Relaxed surfaces of SbAs3Te6 (P21/m)

Miller indices refer to the conventional cell with roughly a = 12.0 Å, b = 4.1 Å, c = 13.8 Å, beta = 105.0°. A slab's termination, or an adsorbate's site, needn't be the most stable one. Unless it was free, the lattice is the bulk crystal's, which may come from another functional.

A (10-3) slab (18 As, 6 Sb and 36 Te atoms), relaxed in r2SCAN+rVV10 with the first 28 atoms held:
60
Lattice="4.0795 0 0 0 34.9617 0 0 0 28.7901" pbc="T T F"
Te 3.06 26.827 11.529
As 1.02 28.741 11.899
Te 3.06 31.02 11.975
Sb 1.02 33.639 12.2
Te 3.06 13.857 12.471
Te 1.02 17.304 12.728
Te 3.06 0.63 12.862
Te 3.06 20.782 12.873
Te 1.02 3.882 13.623
Te 1.02 24.034 13.634
Te 3.06 7.36 13.768
Te 1.02 10.806 14.025
Sb 3.06 25.986 14.296
Te 1.02 28.606 14.521
As 3.06 30.884 14.597
Te 1.02 32.798 14.967
As 1.02 1.802 15.221
As 3.06 5.07 15.341
As 1.02 8.279 15.544
As 3.06 11.547 15.664
Te 3.06 15.512 15.917
As 1.02 17.426 16.288
Te 3.06 19.705 16.364
Sb 1.02 22.324 16.588
Te 3.06 2.542 16.859
Te 1.02 5.989 17.117
Te 3.06 9.467 17.261
Te 3.06 24.277 17.251
Te 3.06 2.984 7.08
As 1.02 4.894 7.515
Te 3.06 7.179 7.622
Sb 1.02 9.895 8
Te 3.06 11.871 8.389
Te 1.02 0.101 9.117
Te 1.02 15.19 9.244
Te 3.06 18.659 9.405
Te 1.02 22.116 9.602
Sb 3.06 1.999 9.814
Te 1.02 4.737 10.115
As 3.06 7.007 10.215
Te 1.02 8.965 10.663
As 1.02 13.113 10.827
As 3.06 16.367 10.939
As 1.02 19.565 11.148
As 3.06 22.829 11.244
Te 1.02 27.444 17.94
Te 3.06 30.941 18.1
Te 1.02 12.633 18.173
Te 1.02 34.421 18.449
Sb 3.06 14.597 18.592
Te 1.02 17.323 18.895
As 3.06 19.575 18.966
Te 1.02 21.513 19.352
As 1.02 25.41 19.596
As 3.06 28.651 19.656
As 1.02 31.819 19.912
As 3.06 0.085 20.111
Te 3.06 26.146 21.233
Te 1.02 29.54 21.413
Te 3.06 32.958 21.636

A (001) slab (6 As, 2 Sb and 12 Te atoms), relaxed in r2SCAN+rVV10 with the first 7 atoms held:
20
Lattice="4.0795 0 0 0 12.1362 0 0 0 25.9898" pbc="T T F"
Te 3.06 1.01 11.159
As 1.02 6.718 11.814
Te 1.02 4.201 12.551
Te 1.02 10.323 13.484
Te 3.06 6.958 14.437
As 3.06 11.974 14.522
Te 1.02 1.935 15.417
Te 3.06 0.419 7.131
As 3.06 10.065 7.808
Te 1.02 3.53 8.566
As 1.02 0.87 9.153
Te 1.02 10.045 9.584
Te 3.06 6.612 10.012
As 3.06 3.726 10.532
Sb 1.02 8.57 15.759
Sb 3.06 4.485 16.598
Te 3.06 10.876 16.903
As 1.02 0.961 17.82
Te 1.02 5.913 18.014
Te 3.06 2.573 18.847

A (20-5) slab (24 As, 8 Sb and 48 Te atoms), relaxed in r2SCAN+rVV10 with the first 37 atoms held:
80
Lattice="4.0795 0 0 0 58.7725 0 0 0 26.6305" pbc="T T F"
Te 3.06 56.215 11.542
Te 3.06 49.28 11.659
Te 1.02 52.736 11.658
Te 1.02 0.742 12.059
As 3.06 23.306 12.405
Te 3.06 27.279 12.361
As 3.06 7.646 12.507
As 1.02 20.038 12.529
Te 3.06 31.494 12.493
Sb 1.02 34.122 12.522
Sb 3.06 2.739 12.573
Te 1.02 5.368 12.602
As 3.06 16.823 12.566
As 1.02 29.216 12.588
Te 1.02 9.582 12.734
As 1.02 13.555 12.691
Te 3.06 36.119 13.037
Te 3.06 42.898 13.437
Te 1.02 46.354 13.437
Te 1.02 39.419 13.553
Te 3.06 21.351 14.153
Te 3.06 14.416 14.269
Te 1.02 17.872 14.269
Te 1.02 24.651 14.669
As 3.06 47.215 15.015
Te 3.06 51.188 14.972
As 3.06 31.554 15.118
As 1.02 43.946 15.14
Te 3.06 55.402 15.104
Sb 1.02 58.031 15.132
Sb 3.06 26.647 15.184
Te 1.02 29.276 15.213
As 3.06 40.732 15.177
As 1.02 53.124 15.199
Te 1.02 33.491 15.345
As 1.02 37.463 15.301
Te 3.06 1.255 15.647
Te 3.06 37.927 7.08
Te 3.06 42.149 7.336
As 1.02 39.87 7.383
Sb 1.02 44.913 7.509
Te 3.06 46.903 7.764
Te 3.06 53.842 8.243
Te 1.02 57.308 8.186
Te 1.02 50.356 8.34
Te 1.02 35.211 9.362
Te 3.06 3.339 9.765
As 3.06 58.143 9.772
Te 3.06 7.545 9.903
Sb 3.06 37.18 9.882
As 3.06 42.185 9.934
As 3.06 51.673 9.94
As 1.02 54.879 9.914
As 1.02 5.306 9.999
Sb 1.02 10.314 9.998
Te 1.02 39.892 9.993
As 1.02 48.415 10.082
Te 1.02 44.163 10.233
Te 3.06 12.3 10.261
Te 1.02 22.492 10.802
Te 1.02 15.476 10.943
Te 3.06 18.975 10.856
Te 3.06 7.978 15.988
Te 1.02 4.462 16.099
Te 1.02 11.485 16.08
Te 3.06 45.255 16.747
Te 1.02 41.778 16.847
Te 3.06 38.289 16.893
Te 1.02 48.485 17.428
As 3.06 5.806 17.714
As 1.02 8.997 17.726
As 3.06 12.226 17.69
Sb 3.06 50.478 17.706
As 3.06 55.468 17.709
Te 1.02 53.205 17.805
As 1.02 2.568 17.91
Te 1.02 57.421 17.954
Te 1.02 6.829 19.393
Te 3.06 10.25 19.363
Te 3.06 3.437 19.481

A (20-3) slab (18 As, 6 Sb and 36 Te atoms), relaxed in r2SCAN+rVV10 with the first 32 atoms held:
60
Lattice="4.0795 0 0 0 38.3119 0 0 0 29.391" pbc="T T F"
Te 1.02 2.004 11.836
Sb 3.06 4.066 11.788
Te 3.06 22.592 11.883
As 3.06 32.212 11.946
Te 3.06 37.001 12.239
As 1.02 20.426 12.595
Te 1.02 13.432 12.745
Te 3.06 18.501 12.904
As 1.02 29.101 12.957
Te 1.02 33.685 13.299
Te 3.06 10.107 13.687
As 3.06 14.69 14.029
Te 1.02 25.29 14.082
Te 3.06 30.36 14.241
As 3.06 23.365 14.391
Te 1.02 6.791 14.747
As 1.02 11.58 15.04
Te 3.06 3.475 15.15
Te 1.02 21.2 15.103
Sb 1.02 1.414 15.199
Te 1.02 16.601 15.841
Sb 3.06 18.663 15.792
Te 3.06 37.189 15.888
As 3.06 8.497 15.951
Te 3.06 13.286 16.244
As 1.02 35.023 16.6
Te 1.02 28.029 16.75
Te 3.06 33.098 16.909
As 1.02 5.386 16.962
Te 1.02 9.97 17.304
Te 3.06 24.704 17.692
As 3.06 29.288 18.034
Sb 1.02 10.831 7.345
Te 3.06 12.786 7.259
Te 3.06 7.991 7.908
As 1.02 5.865 8.617
Te 1.02 37.141 8.722
Te 3.06 3.897 8.922
Te 3.06 33.817 9.717
As 3.06 0.074 10.019
Te 1.02 10.706 10.17
As 3.06 8.754 10.39
Te 1.02 30.512 10.758
Te 3.06 27.234 10.981
As 1.02 35.283 11.035
Te 1.02 6.594 11.118
Sb 1.02 25.239 11.257
Te 1.02 1.594 18.088
Te 3.06 6.625 18.262
As 3.06 37.971 18.374
Te 1.02 21.309 18.633
As 1.02 26.191 19.039
Te 1.02 35.792 19.094
Sb 3.06 33.173 19.724
As 3.06 23.067 19.861
Te 1.02 31.167 19.991
Te 3.06 27.863 20.241
As 1.02 19.932 20.817
Te 1.02 24.472 21.231
Te 3.06 21.104 22.156

A (10-1) slab (12 As, 4 Sb and 24 Te atoms), relaxed in r2SCAN+rVV10 with the first 27 atoms held:
40
Lattice="4.0795 0 0 0 15.1366 0 0 0 36.7007" pbc="T T F"
Te 1.02 7.671 12.323
Te 1.02 0.65 12.542
As 3.06 9.225 13.228
Sb 3.06 13.522 13.878
Te 3.06 4.714 14.112
Te 1.02 11.547 14.471
As 1.02 6.492 15.026
Te 3.06 8.456 15.736
Te 1.02 1.797 16.011
As 3.06 3.76 16.721
Te 3.06 13.842 17.277
Te 1.02 5.539 17.635
Sb 1.02 11.867 17.869
As 1.02 1.028 18.519
Te 3.06 9.603 19.205
Te 3.06 2.582 19.424
As 1.02 7.703 20.465
Te 1.02 12.787 20.612
Te 3.06 5.928 21.272
As 3.06 11.013 21.419
Te 1.02 0.998 22.46
Te 1.02 9.113 22.679
As 3.06 2.551 23.365
Sb 3.06 6.848 24.015
Te 3.06 13.177 24.249
Te 1.02 4.874 24.607
As 1.02 14.956 25.163
Te 3.06 5.581 7.154
Sb 1.02 3.726 7.772
Te 3.06 1.135 9.078
As 1.02 14.405 10.336
Te 1.02 4.361 10.529
Te 3.06 12.597 11.153
As 3.06 2.534 11.26
Te 3.06 1.766 25.869
Te 1.02 10.149 26.099
As 3.06 12.18 26.78
Te 1.02 13.905 27.727
As 1.02 9.458 28.584
Te 3.06 10.963 29.533

A (102) slab (18 As, 6 Sb and 36 Te atoms), relaxed in r2SCAN+rVV10 with the first 38 atoms held:
60
Lattice="4.0795 0 0 0 30.7997 0 0 0 31.9363" pbc="T T F"
Te 3.06 14.926 11.673
Te 3.06 7.937 12.122
As 3.06 17.653 12.201
As 3.06 24.405 12.341
Te 1.02 11.397 12.635
As 1.02 0.991 12.696
Te 3.06 27.003 12.702
Te 3.06 20.509 12.936
Sb 3.06 4.632 12.977
Sb 1.02 8.835 13.978
Te 1.02 23.758 14.019
Te 3.06 2.07 14.32
As 3.06 12.476 14.258
Te 1.02 17.263 14.252
As 1.02 19.862 14.613
Te 1.02 5.53 14.833
As 1.02 26.613 14.754
Te 1.02 29.341 15.282
Te 1.02 14.021 15.935
Te 3.06 10.513 16.001
Te 3.06 25.992 16.655
Te 3.06 19.003 17.103
As 3.06 28.72 17.183
As 3.06 4.672 17.323
Te 1.02 22.463 17.616
Te 3.06 7.27 17.684
As 1.02 12.058 17.678
Te 3.06 0.776 17.918
Sb 3.06 15.699 17.959
Te 1.02 4.024 19
Sb 1.02 19.901 18.959
As 3.06 23.542 19.24
Te 1.02 28.33 19.234
Te 3.06 13.137 19.302
As 1.02 0.128 19.595
As 1.02 6.88 19.735
Te 1.02 16.597 19.815
Te 1.02 9.608 20.263
As 3.06 13.479 7.337
Te 3.06 16.029 7.756
Te 1.02 30.585 7.819
Te 3.06 26.911 7.853
Te 1.02 12.707 8.943
As 3.06 1.099 9.304
Sb 1.02 28.164 9.359
As 1.02 15.606 9.783
Te 1.02 18.273 10.328
Te 1.02 2.846 10.857
Te 3.06 30.164 11.217
Te 1.02 25.169 20.72
Te 3.06 21.688 21.079
Te 3.06 6.26 21.609
As 3.06 8.928 22.153
As 1.02 23.435 22.633
Sb 3.06 27.169 22.577
Te 3.06 11.826 22.993
Te 3.06 24.749 24.118
Te 1.02 28.422 24.083
Te 1.02 8.505 24.181
As 1.02 11.054 24.599
